Relaxed structures from a DFT study of interstitial O near the interface of amorphous HfO2 on amorphous InGaZn4O7

They can include metastable forms and reference structures, such as a clean host or a free molecule. Learned potentials proposed many of the starting structures, and made any amorphous part.

A periodic cell (Ga11Hf40In11O158Zn44, charge +1, net moment 1 μB), relaxed in HSE06:
264
Lattice="11 0 0 0 11 0 0 0 26.5684" pbc="T T T"
O 4.379 8.604 0.129
O 10.945 7.104 0.538
O 2.934 6.47 0.66
In 1.5 2.494 0.831
O 6.777 8.955 0.903
O 9.72 9.49 0.872
Zn 7.35 7.092 1.097
Zn 0.168 10.776 1.051
O 6.183 5.533 1.304
Zn 5.942 1.766 1.377
Zn 2.855 8.359 1.437
O 1.292 4.447 1.451
O 1.862 9.955 1.515
O 5.176 10.963 1.511
In 7.994 10.492 1.558
Zn 4.443 6.034 1.94
O 10.905 1.565 2.015
Zn 3.337 0.055 2.144
Zn 10.195 7.925 2.161
O 7.856 1.404 2.302
O 2.665 1.863 2.446
Zn 5.545 9.149 2.497
O 5.476 3.184 2.581
O 8.949 4.105 2.639
Ga 9.342 2.343 2.744
Zn 6.97 4.353 2.657
O 8.463 7.223 2.762
O 4.246 7.803 2.856
Zn 1.529 5.165 3.178
O 3.506 5.401 3.578
O 0.165 6.501 3.635
O 7.074 9.934 3.565
Zn 1.029 1.842 3.7
In 3.791 3.199 3.689
O 10.286 9.168 3.905
O 4.034 10.583 3.998
In 9.115 5.675 4.076
Zn 5.831 0.249 4.359
O 1.788 3.515 4.409
Zn 8.244 8.622 4.355
O 10.002 1.88 4.488
O 7.17 4.864 4.577
Ga 3.649 7.042 4.561
O 2.224 8.36 4.563
Ga 0.441 7.953 4.741
Zn 10.165 10.942 4.699
O 5.061 2.079 5.027
O 1.321 0.31 5.085
Ga 2.773 10.037 5.138
Zn 6.428 3.358 5.439
O 8.354 7.178 5.637
O 5.098 7.376 5.656
O 10.116 4.95 5.824
Zn 1.103 4.666 5.861
Zn 6.606 6.151 6.002
Zn 9.623 3.059 6.076
O 8.98 10.46 6.142
O 2.427 6.094 6.166
O 6.068 10.865 6.362
Ga 1.25 1.344 6.638
O 0.153 7.941 6.555
O 7.824 2.431 6.73
Zn 5.444 8.989 6.661
Zn 4.728 1.318 6.759
O 5.477 4.528 6.841
Ga 7.734 0.523 6.941
O 0.521 2.982 6.91
O 3.331 9.508 6.852
Zn 3.812 5.329 7.285
In 9.564 6.554 7.274
O 2.914 1.143 7.414
Zn 10.246 9.569 7.35
Zn 2.076 7.706 7.463
O 0.256 0.252 7.742
O 7.773 5.488 7.942
O 6.473 8.367 8.262
In 6.682 3.654 8.378
Ga 2.702 10.459 8.439
O 5.304 2.05 8.489
O 3.658 6.944 8.611
Zn 0.753 3.901 8.683
O 10.769 5.57 8.714
O 9.462 8.391 8.737
O 7.743 0.29 8.755
O 2.734 4.177 8.807
O 1.568 9.049 8.875
Zn 3.388 2.362 9.199
Zn 4.752 8.389 9.318
Ga 0.33 0.926 9.462
In 6.9 6.495 9.495
O 4.263 10.251 9.548
Zn 5.785 0.571 9.619
O 10.828 2.614 9.812
In 7.778 9.377 9.761
O 2.131 0.753 9.856
O 5.523 4.93 9.976
In 3.549 5.601 10.188
In 10.988 8.943 10.27
Zn 8.286 1.356 10.445
O 7.415 3.119 10.387
Ga 10.335 5.9 10.438
O 10.171 10.884 10.377
O 6.159 7.989 10.739
O 8.492 6.124 10.857
O 4.148 2.091 11.035
O 0.502 7.134 11.093
O 6.929 10.986 11.097
Zn 5.612 3.376 11.333
O 8.957 8.885 11.475
In 3.366 10.828 11.472
Zn 8.457 4.268 11.603
O 2.303 4.367 11.567
O 10.449 4.57 11.737
O 3.701 6.994 11.745
Zn 10.817 2.65 11.763
O 1.597 9.789 11.957
Zn 2.037 7.9 12.157
Zn 9.443 10.635 12.22
O 9.12 1.623 12.287
Ga 5.204 7.886 12.365
Zn 2.87 2.351 12.472
Zn 8.315 7.398 12.504
O 4.732 9.64 12.546
O 2.126 4.952 12.724
Zn 6.345 10.775 12.929
O 1.046 1.828 12.977
O 5.162 4.046 13.147
Zn 0.179 5.623 13.262
O 3.84 0.833 13.437
O 6.523 7.05 13.352
O 8.189 4.112 13.529
Zn 1.031 10.851 13.702
O 6.562 1.613 13.81
Ga 8.287 2.291 13.848
O 1.334 7.216 13.81
Zn 6.548 5.12 13.903
O 9.534 6.672 13.912
O 10.159 10.019 13.89
Zn 3.731 4.913 14.115
O 7.098 9.607 14.316
O 2.967 3.078 14.353
Zn 10.691 8.204 14.396
Zn 4.067 10.183 14.619
O 10.822 4.251 14.738
Hf 4.848 2.155 14.753
O 4.452 8.169 14.786
O 2.155 9.763 14.944
Hf 1.092 2.701 15.001
O 9.27 1.549 15.201
Hf 8.691 10.357 15.388
Hf 9.207 5.278 15.453
Hf 2.511 7.737 15.457
Hf 6.454 7.877 15.512
O 0.924 0.883 15.606
O 2.951 5.76 15.6
O 7.207 5.922 15.59
O 4.996 3.789 16.009
O 4.746 0.658 16.059
O 8.448 8.353 16.091
O 8.113 3.78 16.243
O 0.589 7.971 16.197
O 7.497 0.479 16.569
O 10.198 10.026 16.627
O 1.796 3.303 16.799
Hf 1.26 10.299 16.897
O 5.331 6.54 17.041
O 5.856 9.089 17.027
Hf 8.691 2.084 17.239
O 9.767 6.059 17.196
O 2.848 8.768 17.236
Hf 3.298 4.639 17.286
Hf 6.527 4.723 17.39
Hf 10.035 8.076 17.492
Hf 5.831 0.057 17.724
O 10.197 3.528 18.047
O 1.896 0.722 18.089
Hf 4.449 7.921 18.202
O 10.105 1.049 18.311
O 7.195 2.847 18.337
O 2.967 6.256 18.442
Hf 0.847 2.313 18.525
O 4.852 4.215 18.523
O 7.614 5.776 18.744
O 0.249 9.429 18.668
O 8.68 8.672 18.924
O 7.46 0.271 19.034
O 4.713 9.86 18.996
O 5.054 1.465 19.233
O 2.287 3.821 19.19
Hf 9.482 5.084 19.222
O 0.306 6.902 19.386
Hf 9.333 10.6 19.591
O 5.593 7.423 19.858
Hf 4.145 3.205 20.138
Hf 1.791 5.681 20.164
Hf 7.167 1.967 20.334
Hf 7.617 7.702 20.328
O 8.609 3.613 20.384
Hf 1.021 8.758 20.39
O 0.592 1.998 20.521
O 2.358 10.307 20.569
Hf 4.314 10.949 20.582
O 10.896 4.671 20.735
O 2.684 7.56 20.755
O 8.949 1.114 20.858
O 8.939 6.397 20.928
O 5.863 3.398 21.118
O 10.84 10.333 21.072
O 3.296 1.652 21.195
O 3.516 4.939 21.229
O 8.323 9.506 21.296
O 6.12 0.507 21.448
Hf 9.975 2.726 21.59
Hf 4.66 7.38 21.702
Hf 1.54 0.706 21.849
O 4.675 9.437 21.924
O 10.924 7.966 22.071
O 6.677 7.988 22.181
O 1.358 5.892 22.347
Hf 10.171 5.895 22.489
O 5.729 5.877 22.642
O 7.821 2.523 22.671
Hf 6.562 10.038 22.74
O 1.679 3.205 22.95
Hf 9.862 9.848 22.867
O 10.805 1.144 22.953
Hf 6.51 4.061 22.977
O 1.583 9.71 23.004
O 10.259 3.937 23.204
Hf 2.899 4.625 23.174
O 8.247 5.482 23.438
O 3.551 7.255 23.388
Hf 1.528 7.692 23.443
O 4.593 3.463 23.628
O 8.258 10.87 23.573
O 2.358 0.96 23.774
O 8.821 8.249 23.785
Hf 7.086 7.069 24.109
O 5.71 0.575 24.238
Hf 0.5 2.452 24.501
O 10.944 6.717 24.469
O 6.047 8.883 24.513
Hf 7.733 1.5 24.652
Hf 4.044 1.857 24.849
O 10.755 9.671 24.752
Zn 9.11 4.133 24.905
O 2.438 5.657 24.873
O 7.156 3.566 24.964
Hf 1.822 10.415 24.991
O 9.514 2.088 25.118
O 5.576 6.109 25.257
O 2.128 8.399 25.266
Hf 3.882 7.145 25.479
O 2.377 2.903 25.558
Hf 9.842 8.084 25.638
O 10.961 4.099 25.73
O 3.645 0.01 25.764
O 8.186 6.979 25.903
O 0.813 0.873 26.043
Hf 5.543 10.168 26.071
O 7.255 0.402 26.327
Zn 5.881 4.388 26.257
O 5.079 2.594 26.368
Hf 1.072 5.622 26.4

A periodic cell (Ga11Hf40In11O158Zn44), relaxed in HSE06:
264
Lattice="11 0 0 0 11 0 0 0 26.5684" pbc="T T T"
O 4.385 8.597 0.125
O 10.948 7.099 0.54
O 2.938 6.463 0.658
In 1.5 2.49 0.832
O 6.778 8.944 0.901
O 9.722 9.482 0.873
Zn 0.166 10.771 1.046
Zn 7.356 7.082 1.098
O 6.184 5.526 1.304
Zn 5.938 1.758 1.386
O 1.29 4.445 1.448
Zn 2.86 8.351 1.442
O 1.869 9.951 1.485
O 5.177 10.952 1.507
In 7.992 10.481 1.562
Zn 4.444 6.023 1.948
O 10.901 1.56 2.01
Zn 3.338 0.045 2.144
Zn 10.188 7.913 2.168
O 7.854 1.399 2.289
O 2.662 1.852 2.445
Zn 5.544 9.129 2.495
O 5.461 3.185 2.57
O 8.942 4.097 2.644
Ga 9.338 2.336 2.746
Zn 6.961 4.343 2.665
O 8.456 7.215 2.766
O 4.238 7.792 2.86
Zn 1.52 5.155 3.18
O 3.499 5.386 3.572
O 0.154 6.489 3.637
O 7.07 9.924 3.558
Zn 1.022 1.827 3.701
In 3.786 3.187 3.696
O 10.279 9.155 3.908
O 4.016 10.575 3.999
In 9.098 5.67 4.088
Zn 5.818 0.213 4.376
O 1.778 3.504 4.402
Zn 8.239 8.63 4.386
O 9.995 1.865 4.484
O 2.209 8.353 4.55
O 7.155 4.852 4.581
Ga 3.627 7.019 4.58
Ga 0.431 7.938 4.75
Zn 10.157 10.929 4.714
O 5.058 2.063 5.02
O 1.306 0.293 5.081
Ga 2.763 10.02 5.146
Zn 6.425 3.342 5.455
O 8.337 7.167 5.644
O 5.085 7.368 5.652
O 10.1 4.94 5.83
Zn 1.091 4.655 5.862
Zn 6.582 6.141 6.012
Zn 9.613 3.043 6.082
O 2.422 6.087 6.137
O 8.944 10.425 6.125
O 6.049 10.83 6.365
Ga 1.237 1.328 6.637
O 0.138 7.928 6.561
O 7.817 2.41 6.721
Zn 5.385 8.953 6.732
Zn 4.723 1.29 6.753
O 5.462 4.523 6.836
Ga 7.711 0.5 6.949
O 0.512 2.971 6.896
O 3.309 9.478 6.859
Zn 3.784 5.304 7.304
In 9.539 6.547 7.29
O 2.904 1.1 7.391
Zn 10.223 9.562 7.358
Zn 2.054 7.694 7.483
O 0.188 0.274 7.721
O 7.746 5.489 7.956
O 6.383 8.328 8.316
In 6.654 3.659 8.389
O 5.307 2.036 8.458
Ga 2.704 10.443 8.46
O 3.591 6.904 8.622
Zn 0.747 3.89 8.679
O 2.723 4.131 8.731
O 10.766 5.568 8.711
O 9.421 8.391 8.735
O 7.736 0.278 8.758
O 1.515 9.072 8.86
Zn 3.388 2.349 9.181
Ga 0.312 0.932 9.444
In 6.858 6.496 9.516
Zn 4.665 8.324 9.474
O 4.239 10.226 9.584
Zn 5.72 0.623 9.712
O 2.113 0.774 9.833
O 10.803 2.618 9.802
In 7.735 9.382 9.78
O 5.475 4.933 9.985
In 3.454 5.554 10.213
In 10.948 8.954 10.277
Zn 8.296 1.365 10.422
O 7.401 3.126 10.387
Ga 10.33 5.897 10.438
O 10.159 10.906 10.378
O 8.483 6.123 10.849
O 6.241 8.03 10.801
O 4.228 1.992 10.981
O 6.944 0.01 11.109
O 0.483 7.151 11.08
Zn 5.593 3.383 11.346
O 3.751 7.215 11.521
O 8.971 8.904 11.484
In 3.349 10.888 11.502
O 2.441 4.281 11.563
Zn 8.455 4.268 11.604
O 10.436 4.564 11.725
Zn 10.845 2.66 11.759
O 1.597 9.816 11.963
Zn 2.043 7.896 12.118
Zn 9.444 10.661 12.225
O 9.122 1.649 12.281
Zn 2.877 2.5 12.432
Ga 5.218 7.958 12.398
Zn 8.315 7.395 12.486
O 4.748 9.716 12.585
O 2.174 5.184 12.653
Zn 6.368 10.821 12.941
O 1.056 1.842 12.992
O 5.127 4.037 13.167
Zn 0.295 5.612 13.21
O 3.805 0.916 13.428
O 6.515 7.056 13.364
O 8.171 4.137 13.536
Zn 1.054 10.873 13.693
O 6.562 1.643 13.807
Ga 8.288 2.312 13.838
O 1.367 7.31 13.815
Zn 6.501 5.12 13.921
O 9.574 6.678 13.873
O 10.172 10.05 13.899
Zn 3.566 4.958 14
O 7.112 9.622 14.313
O 2.96 3.109 14.409
Zn 10.699 8.22 14.363
Zn 4.083 10.242 14.61
Hf 4.836 2.207 14.736
O 10.839 4.267 14.719
O 4.464 8.188 14.754
Hf 1.093 2.712 14.995
O 2.184 9.825 14.97
O 9.266 1.567 15.193
Hf 9.223 5.298 15.406
Hf 2.532 7.773 15.444
Hf 8.699 10.376 15.381
Hf 6.462 7.884 15.503
O 0.895 0.911 15.647
O 2.984 5.8 15.616
O 7.218 5.931 15.583
O 4.761 0.682 16.042
O 5.032 3.796 16.047
O 8.456 8.358 16.075
O 0.598 8.03 16.19
O 8.143 3.804 16.251
O 7.507 0.497 16.569
O 10.175 10.051 16.654
O 1.799 3.324 16.815
Hf 1.253 10.311 16.892
O 5.363 6.565 17.041
O 5.856 9.11 17.009
Hf 8.71 2.102 17.23
O 9.785 6.066 17.166
O 2.858 8.775 17.244
Hf 3.324 4.644 17.26
Hf 6.547 4.736 17.385
Hf 10.034 8.082 17.469
Hf 5.837 0.072 17.704
O 1.913 0.715 18.104
O 10.215 3.538 18.057
Hf 4.458 7.931 18.195
O 10.116 1.065 18.318
O 7.214 2.857 18.337
O 2.99 6.252 18.447
Hf 0.87 2.316 18.516
O 4.874 4.243 18.536
O 0.25 9.424 18.67
O 7.642 5.803 18.754
O 8.688 8.669 18.919
O 7.468 0.272 19.03
O 4.731 9.868 18.991
O 5.065 1.474 19.228
O 2.307 3.816 19.203
Hf 9.511 5.096 19.213
O 0.315 6.886 19.386
Hf 9.343 10.601 19.577
O 5.6 7.423 19.855
Hf 4.163 3.211 20.128
Hf 1.815 5.678 20.154
Hf 7.183 1.97 20.325
Hf 7.629 7.686 20.311
O 8.624 3.621 20.386
Hf 1.03 8.756 20.384
O 0.61 1.998 20.52
O 2.372 10.3 20.572
Hf 4.329 10.951 20.577
O 10.912 4.669 20.737
O 2.693 7.56 20.757
O 8.961 1.113 20.853
O 8.957 6.397 20.935
O 5.879 3.395 21.121
O 10.852 10.331 21.068
O 3.311 1.651 21.195
O 3.539 4.949 21.232
O 8.336 9.503 21.293
O 6.135 0.505 21.441
Hf 9.991 2.725 21.578
Hf 4.673 7.373 21.697
Hf 1.554 0.705 21.843
O 4.69 9.433 21.917
O 10.937 7.965 22.07
O 6.691 7.98 22.172
O 1.372 5.889 22.347
Hf 10.189 5.887 22.484
O 5.745 5.873 22.644
O 7.833 2.518 22.675
Hf 6.58 10.03 22.725
Hf 9.873 9.845 22.859
O 10.818 1.14 22.95
O 1.698 3.205 22.952
Hf 6.525 4.055 22.977
O 1.594 9.708 23.008
O 10.274 3.929 23.2
Hf 2.916 4.626 23.17
O 8.261 5.474 23.441
O 3.565 7.249 23.388
Hf 1.542 7.69 23.438
O 4.606 3.461 23.63
O 8.27 10.865 23.569
O 2.362 0.958 23.776
O 8.831 8.245 23.783
Hf 7.096 7.064 24.103
O 5.72 0.575 24.234
Hf 0.513 2.446 24.496
O 10.958 6.715 24.47
O 6.06 8.879 24.506
Hf 7.743 1.492 24.649
Hf 4.053 1.851 24.845
O 10.762 9.669 24.751
Zn 9.121 4.125 24.899
O 2.45 5.648 24.874
O 7.166 3.56 24.967
Hf 1.829 10.409 24.994
O 9.524 2.083 25.116
O 5.586 6.104 25.256
O 2.136 8.392 25.263
Hf 3.89 7.137 25.479
O 2.387 2.893 25.563
Hf 9.85 8.08 25.637
O 10.971 4.095 25.725
O 3.656 0.003 25.757
O 8.193 6.977 25.902
O 0.818 0.87 26.041
Hf 5.552 10.161 26.065
O 7.267 0.384 26.32
Zn 5.89 4.381 26.258
O 5.091 2.583 26.366
Hf 1.078 5.621 26.397

A periodic cell (Ga11Hf40In11O158Zn44, charge -1, net moment 1 μB), relaxed in HSE06:
264
Lattice="11 0 0 0 11 0 0 0 26.5684" pbc="T T T"
O 4.383 8.607 0.116
O 10.946 7.096 0.547
O 2.946 6.463 0.641
In 1.442 2.499 0.833
O 6.762 8.95 0.914
O 9.703 9.475 0.885
Zn 0.141 10.775 1.049
Zn 7.348 7.087 1.119
O 6.173 5.524 1.314
Zn 5.923 1.772 1.406
O 1.284 4.46 1.438
Zn 2.866 8.352 1.44
O 1.862 9.951 1.43
O 5.163 10.965 1.504
In 7.976 10.483 1.581
O 10.854 1.561 2.006
Zn 4.426 6.012 1.958
Zn 3.313 0.052 2.128
Zn 10.163 7.89 2.187
O 7.828 1.398 2.314
O 2.613 1.848 2.444
Zn 5.529 9.132 2.515
O 5.422 3.192 2.592
O 8.9 4.076 2.721
Zn 6.926 4.353 2.703
Ga 9.307 2.315 2.835
O 8.438 7.202 2.786
O 4.233 7.778 2.868
Zn 1.47 5.142 3.189
O 3.458 5.388 3.584
O 7.047 9.93 3.576
Zn 0.985 1.828 3.715
In 3.729 3.188 3.699
O 0.117 6.455 3.676
O 10.309 9.136 3.893
O 3.985 10.515 3.966
In 9.043 5.657 4.151
Zn 5.758 0.228 4.366
O 1.732 3.516 4.406
O 10.053 1.832 4.527
Zn 8.243 8.672 4.454
O 7.063 4.879 4.618
Ga 3.624 6.993 4.602
O 2.203 8.305 4.577
Zn 10.178 10.906 4.719
Ga 0.417 7.909 4.771
O 4.94 2.043 5.02
O 1.32 0.267 5.099
Ga 2.755 9.987 5.156
Zn 6.34 3.324 5.436
O 8.324 7.162 5.655
O 5.053 7.322 5.708
Zn 1.054 4.653 5.896
O 10.05 4.91 5.892
Zn 6.557 6.113 6.116
O 8.925 10.254 6.057
O 7.706 2.119 6.232
Zn 9.544 3.013 6.316
O 2.42 6.046 6.26
O 5.95 10.761 6.339
Ga 1.241 1.332 6.636
O 0.127 7.899 6.58
Zn 5.339 8.924 6.741
Ga 7.669 0.359 6.816
Zn 4.735 1.321 6.789
O 0.566 2.983 6.947
O 5.417 4.448 6.928
O 3.272 9.44 6.882
In 9.488 6.54 7.32
O 2.903 1.092 7.398
Zn 10.245 9.546 7.355
Zn 3.759 5.272 7.481
Zn 2.03 7.655 7.538
O 0.141 0.3 7.706
O 7.617 5.634 7.969
O 8.645 2.804 8.199
O 6.332 8.335 8.361
O 5.29 2.039 8.53
In 6.691 3.675 8.468
Ga 2.694 10.447 8.465
O 7.663 0.163 8.641
Zn 0.692 3.904 8.72
O 9.416 8.39 8.737
O 10.701 5.571 8.755
O 2.664 4.163 8.9
O 3.507 6.908 8.857
O 1.479 9.088 8.862
Zn 3.367 2.365 9.202
Ga 0.302 0.946 9.436
Zn 5.828 0.498 9.544
Zn 4.646 8.365 9.47
In 6.738 6.484 9.618
O 4.241 10.266 9.58
O 2.101 0.764 9.814
In 7.725 9.343 9.768
O 10.906 2.623 9.936
O 5.361 4.942 10.05
Zn 8.334 1.482 10.198
In 10.906 8.96 10.26
O 10.125 10.916 10.344
In 3.327 5.517 10.447
Ga 10.283 5.927 10.476
O 7.325 3.171 10.55
O 8.437 6.148 10.886
O 6.105 8.033 10.868
O 7.033 0.052 11.054
O 4.017 2.17 11.084
O 0.509 7.163 11.072
Zn 5.56 3.378 11.391
In 3.393 0.064 11.503
O 8.949 8.895 11.471
Zn 8.422 4.311 11.687
O 10.423 4.602 11.772
Zn 10.809 2.67 11.869
O 1.666 9.884 11.924
O 3.732 6.978 12.044
O 2.295 4.673 12.103
Zn 2.078 8.013 12.067
Zn 9.314 10.703 12.167
O 9.104 1.687 12.256
Zn 2.732 2.732 12.48
Zn 8.281 7.421 12.527
Ga 5.177 8.036 12.55
O 4.765 9.828 12.523
Zn 6.405 10.862 12.89
Zn 0.552 5.587 13.077
O 1.012 1.87 13.182
O 5.145 4.095 13.175
O 3.753 1.01 13.479
O 6.511 7.1 13.452
O 8.188 4.175 13.623
Zn 3.509 5.215 13.595
Zn 1.03 10.878 13.557
O 1.386 7.306 13.72
O 6.545 1.681 13.754
Ga 8.273 2.329 13.812
O 10.19 10.081 13.818
O 9.548 6.736 13.87
Zn 6.475 5.134 14.058
Zn 10.707 8.229 14.311
O 7.182 9.673 14.279
O 2.992 3.284 14.447
Hf 4.843 2.328 14.684
O 10.985 4.414 14.692
O 4.482 8.412 14.719
Zn 4.065 10.403 14.653
O 2.079 10.04 15.015
Hf 1.164 2.867 15.109
O 9.257 1.568 15.154
Hf 9.283 5.357 15.366
O 3.129 5.957 15.369
Hf 2.537 7.89 15.37
Hf 8.763 10.413 15.367
Hf 6.525 7.95 15.511
O 7.285 5.998 15.655
O 5.21 3.907 15.975
O 4.81 0.81 16.05
O 0.624 7.925 16.11
O 8.481 8.424 16.103
O 0.777 1.342 16.25
O 8.25 3.848 16.268
O 7.592 0.484 16.62
O 10.307 10.051 16.564
O 1.97 3.585 16.862
O 5.309 6.583 16.996
O 5.883 9.146 17.015
Hf 1.317 10.437 17
Hf 3.521 4.874 17.066
Hf 8.808 2.127 17.215
O 9.807 6.094 17.163
O 2.884 8.841 17.177
Hf 6.646 4.732 17.397
Hf 10.118 8.103 17.446
Hf 5.872 0.13 17.703
O 10.284 3.546 18.056
Hf 4.467 7.988 18.176
O 2.115 0.71 18.279
O 7.273 2.85 18.309
O 10.128 1.036 18.358
Hf 0.984 2.33 18.403
O 3.008 6.305 18.384
O 4.906 4.276 18.475
O 0.37 9.415 18.624
O 7.678 5.847 18.765
O 8.776 8.681 18.928
O 4.721 9.924 18.956
O 7.441 0.262 19.088
O 5.104 1.519 19.228
Hf 9.568 5.133 19.196
O 2.282 3.795 19.325
O 0.312 6.878 19.353
Hf 9.322 10.635 19.608
O 5.618 7.462 19.824
Hf 4.165 3.24 20.067
Hf 1.832 5.669 20.128
Hf 7.186 2 20.346
Hf 7.656 7.699 20.292
O 8.654 3.639 20.362
Hf 1.046 8.759 20.389
O 0.619 1.99 20.465
O 2.392 10.287 20.626
Hf 4.339 10.979 20.568
O 10.931 4.696 20.733
O 2.707 7.573 20.719
O 8.956 1.136 20.884
O 8.972 6.409 20.936
O 5.877 3.438 21.102
O 10.852 10.326 21.053
O 3.332 1.674 21.184
O 3.584 5.022 21.21
O 8.331 9.514 21.304
O 6.129 0.528 21.457
Hf 10.043 2.742 21.524
Hf 4.682 7.364 21.672
Hf 1.565 0.74 21.813
O 4.714 9.433 21.88
O 10.944 7.962 22.064
O 6.704 7.97 22.156
O 1.389 5.903 22.329
Hf 10.196 5.892 22.481
O 7.79 2.52 22.666
O 5.741 5.885 22.658
Hf 6.588 10.027 22.71
O 10.832 1.162 22.922
O 1.72 3.223 22.934
Hf 9.894 9.847 22.868
Hf 6.515 4.06 22.979
O 1.551 9.712 23.027
Hf 2.937 4.649 23.14
O 10.287 3.929 23.173
O 8.268 5.478 23.443
O 3.575 7.287 23.373
Hf 1.547 7.693 23.442
O 4.605 3.467 23.631
O 8.279 10.867 23.565
O 2.35 0.968 23.776
O 8.845 8.244 23.782
Hf 7.102 7.071 24.099
O 5.721 0.581 24.243
Hf 0.522 2.454 24.474
O 10.965 6.718 24.473
O 6.067 8.887 24.497
Hf 7.739 1.492 24.64
O 2.46 5.661 24.847
O 10.743 9.686 24.777
Hf 4.043 1.863 24.854
Zn 9.126 4.12 24.877
O 7.168 3.564 24.97
Hf 1.819 10.417 25.006
O 9.528 2.091 25.083
O 5.592 6.111 25.258
O 2.132 8.394 25.266
Hf 3.9 7.149 25.468
O 2.379 2.895 25.574
O 10.976 4.102 25.709
Hf 9.846 8.086 25.651
O 3.654 0.011 25.751
O 8.183 6.996 25.911
O 0.8 0.88 26.037
Hf 5.556 10.173 26.065
O 7.278 0.384 26.32
Zn 5.899 4.387 26.264
O 5.091 2.59 26.371
Hf 1.085 5.631 26.381
